Relaxed structures: Fm-3m NaCl(110) on Cmcm La3TaO7(001)

2 cells of NaCl(110) on 1 of La3TaO7(001), with [1-12] along [1-10]; the film is strained by +0.6% and −4.1% in the plane and +2.2% along its normal. The learned potential PET-MAD placed the film on the substrate, for up to three pairs of terminations. DFT then relaxed up to 6 Å on each side of the interface, with the rest of the substrate held and the rest of the film rigid, and the same atoms of each slab alone.

The interface (20 Cl, 15 La, 20 Na, 35 O and 5 Ta atoms), relaxed in r2SCAN+rVV10:
95
Lattice="6.7355 0 0 2.5273 6.2433 0 0 0 51.2" pbc="T T F"
La 3.519 0.588 6.846
O 1.303 1.067 6.803
O 4.942 2.657 6.772
O 7.79 5.439 6.806
La 7.394 3.206 6.855
O 2.672 3.551 8.338
O 4.972 5.099 8.335
La 2.635 6.086 8.54
Ta 4.609 3.154 8.604
O 4.149 1.249 8.971
O 6.547 2.858 8.975
O 1.314 0.623 10.546
O 8.193 5.261 10.541
La 1.709 2.925 10.587
O 4.334 3.562 10.578
La 5.91 5.756 10.588
O 4.259 1.185 12.225
O 6.566 2.741 12.225
La 0 0 12.492
Ta 4.631 3.122 12.492
O 2.697 3.503 12.759
O 5.004 5.058 12.759
La 3.373 0.456 14.429
O 1.095 0.97 14.429
O 4.904 2.717 14.429
La 7.574 3.288 14.429
O 7.953 5.592 14.429
O 2.697 3.503 16.1
O 5.004 5.058 16.1
La 0 0 16.366
Ta 4.631 3.122 16.366
O 4.259 1.185 16.633
O 6.566 2.741 16.633
O 1.31 0.651 18.304
La 1.688 2.955 18.304
O 4.358 3.527 18.304
O 8.168 5.273 18.304
La 5.89 5.787 18.304
O 4.288 1.171 19.986
O 6.568 2.706 19.99
La 6.698 0.057 20.215
Ta 4.626 3.129 20.238
O 2.704 3.476 20.505
O 5.033 5.038 20.507
La 3.397 0.444 22.238
O 1.101 0.946 22.181
O 4.881 2.736 22.191
La 7.578 3.267 22.242
O 7.983 5.585 22.187
O 2.664 3.634 23.863
O 4.909 5.125 23.852
La 2.706 5.997 23.97
Ta 4.637 3.109 24.086
O 4.126 1.299 24.388
O 6.504 2.86 24.378
Na 1.534 2.738 25.977
Na 6.157 5.861 25.987
Cl 4.207 3.772 26.546
Cl 6.348 0.564 26.634
Cl 2.868 0.759 28.326
Cl 7.493 3.87 28.323
Na 5.248 2.217 28.492
Na 3.139 5.345 28.564
Na 1.83 2.285 30.374
Na 6.469 5.41 30.372
Cl 6.273 0.696 30.468
Cl 4.18 3.803 30.452
Cl 2.901 0.703 32.436
Na 5.217 2.264 32.436
Cl 7.532 3.825 32.436
Na 3.113 5.386 32.436
Cl 6.269 0.703 34.441
Na 1.849 2.264 34.441
Cl 4.165 3.825 34.441
Na 6.48 5.386 34.441
Cl 2.901 0.703 36.447
Na 5.217 2.264 36.447
Cl 7.532 3.825 36.447
Na 3.113 5.386 36.447
Cl 6.269 0.703 38.452
Na 1.849 2.264 38.452
Cl 4.165 3.825 38.452
Na 6.48 5.386 38.452
Na 5.214 2.266 40.427
Na 3.11 5.387 40.427
Cl 2.904 0.704 40.475
Cl 7.535 3.826 40.475
Cl 6.273 0.708 42.435
Cl 4.169 3.829 42.435
Na 1.857 2.27 42.526
Na 6.488 5.391 42.526
Na 5.223 2.27 44.306
Na 3.119 5.391 44.306
Cl 2.908 0.707 44.499
Cl 7.539 3.829 44.499

The strained slab of Fm-3m NaCl(110) alone (20 Cl and 20 Na atoms), relaxed in r2SCAN+rVV10:
40
Lattice="6.7355 0 0 2.5273 6.2433 0 0 0 32" pbc="T T F"
Cl 2.036 1.963 6.946
Cl 6.667 5.085 6.946
Na 6.453 0.404 7.136
Na 4.349 3.525 7.136
Na 3.086 0.403 8.918
Na 7.717 3.525 8.918
Cl 5.401 1.964 9.009
Cl 3.297 5.086 9.009
Na 6.452 0.403 11.014
Cl 2.033 1.962 10.971
Na 4.348 3.525 11.014
Cl 6.665 5.084 10.971
Na 3.084 0.401 12.992
Cl 5.4 1.962 12.992
Na 7.715 3.523 12.992
Cl 3.296 5.084 12.992
Na 6.452 0.401 14.997
Cl 2.032 1.962 14.997
Na 4.348 3.523 14.997
Cl 6.663 5.084 14.997
Na 3.084 0.401 17.002
Cl 5.4 1.962 17.002
Na 7.715 3.523 17.002
Cl 3.296 5.084 17.002
Na 6.452 0.401 19.007
Cl 2.032 1.962 19.007
Na 4.348 3.523 19.007
Cl 6.663 5.084 19.007
Na 3.081 0.402 20.982
Cl 5.402 1.962 21.03
Na 7.713 3.524 20.982
Cl 3.298 5.084 21.03
Cl 2.036 1.966 22.99
Cl 6.668 5.088 22.99
Na 6.459 0.407 23.081
Na 4.355 3.528 23.081
Na 3.09 0.406 24.861
Na 7.721 3.528 24.861
Cl 5.407 1.965 25.054
Cl 3.303 5.087 25.054

The interface (20 Cl, 15 La, 20 Na, 35 O and 5 Ta atoms), relaxed in r2SCAN+rVV10:
95
Lattice="6.7355 0 0 2.5273 6.2433 0 0 0 51.2" pbc="T T F"
O 4.205 1.31 6.662
O 6.467 2.835 6.672
La 2.646 6.072 6.964
Ta 4.634 3.112 7.074
O 2.695 3.694 7.089
O 4.831 5.125 7.097
La 3.385 0.312 8.685
La 7.707 3.225 8.686
O 1.088 0.894 8.762
O 8.033 5.574 8.756
O 4.884 2.718 8.882
O 2.713 3.517 10.527
O 4.992 5.045 10.522
Ta 4.653 3.091 10.826
La 2.553 6.205 10.773
O 4.268 1.169 11.03
O 6.578 2.725 11.025
O 1.31 0.651 12.713
La 1.688 2.955 12.713
O 4.358 3.527 12.713
O 8.168 5.273 12.713
La 5.89 5.787 12.713
O 4.259 1.185 14.383
O 6.566 2.741 14.383
La 0 0 14.65
Ta 4.631 3.122 14.65
O 2.697 3.503 14.916
O 5.004 5.058 14.916
La 3.373 0.456 16.587
O 1.095 0.97 16.587
O 4.904 2.717 16.587
La 7.574 3.288 16.587
O 7.953 5.592 16.587
O 2.697 3.503 18.258
O 5.004 5.058 18.258
La 0 0 18.524
Ta 4.631 3.122 18.524
O 4.259 1.185 18.791
O 6.566 2.741 18.791
O 1.331 0.639 20.435
La 1.728 2.929 20.439
O 8.171 5.249 20.435
La 5.899 5.74 20.439
O 4.34 3.553 20.47
O 4.181 1.239 22.081
O 6.545 2.832 22.081
La 2.584 6.159 22.388
Ta 4.622 3.135 22.456
O 2.675 3.521 22.712
O 4.995 5.085 22.712
La 3.412 0.567 24.203
O 1.152 1.019 24.154
La 7.457 3.293 24.203
O 7.886 5.557 24.155
O 4.938 2.665 24.341
Na 6.557 0.264 25.982
Na 4.399 3.464 26.483
Cl 2.139 2.163 26.711
Cl 6.452 5.071 26.71
Cl 5.432 1.929 28.445
Cl 3.252 5.163 28.416
Na 3.045 0.469 28.63
Na 7.682 3.595 28.63
Na 6.438 0.436 30.508
Na 4.332 3.56 30.47
Cl 2.014 2.022 30.58
Cl 6.628 5.132 30.58
Na 3.063 0.448 32.55
Cl 5.378 2.009 32.55
Na 7.694 3.569 32.55
Cl 3.274 5.13 32.55
Na 6.43 0.448 34.555
Cl 2.011 2.009 34.555
Na 4.326 3.569 34.555
Cl 6.642 5.13 34.555
Na 3.063 0.448 36.56
Cl 5.378 2.009 36.56
Na 7.694 3.569 36.56
Cl 3.274 5.13 36.56
Na 6.43 0.448 38.566
Cl 2.011 2.009 38.566
Na 4.326 3.569 38.566
Cl 6.642 5.13 38.566
Na 3.06 0.449 40.541
Na 7.691 3.571 40.541
Cl 5.381 2.009 40.589
Cl 3.277 5.131 40.589
Cl 2.015 2.013 42.548
Cl 6.646 5.135 42.548
Na 6.438 0.453 42.64
Na 4.334 3.575 42.64
Na 3.069 0.453 44.42
Na 7.7 3.575 44.42
Cl 5.385 2.012 44.612
Cl 3.281 5.134 44.612
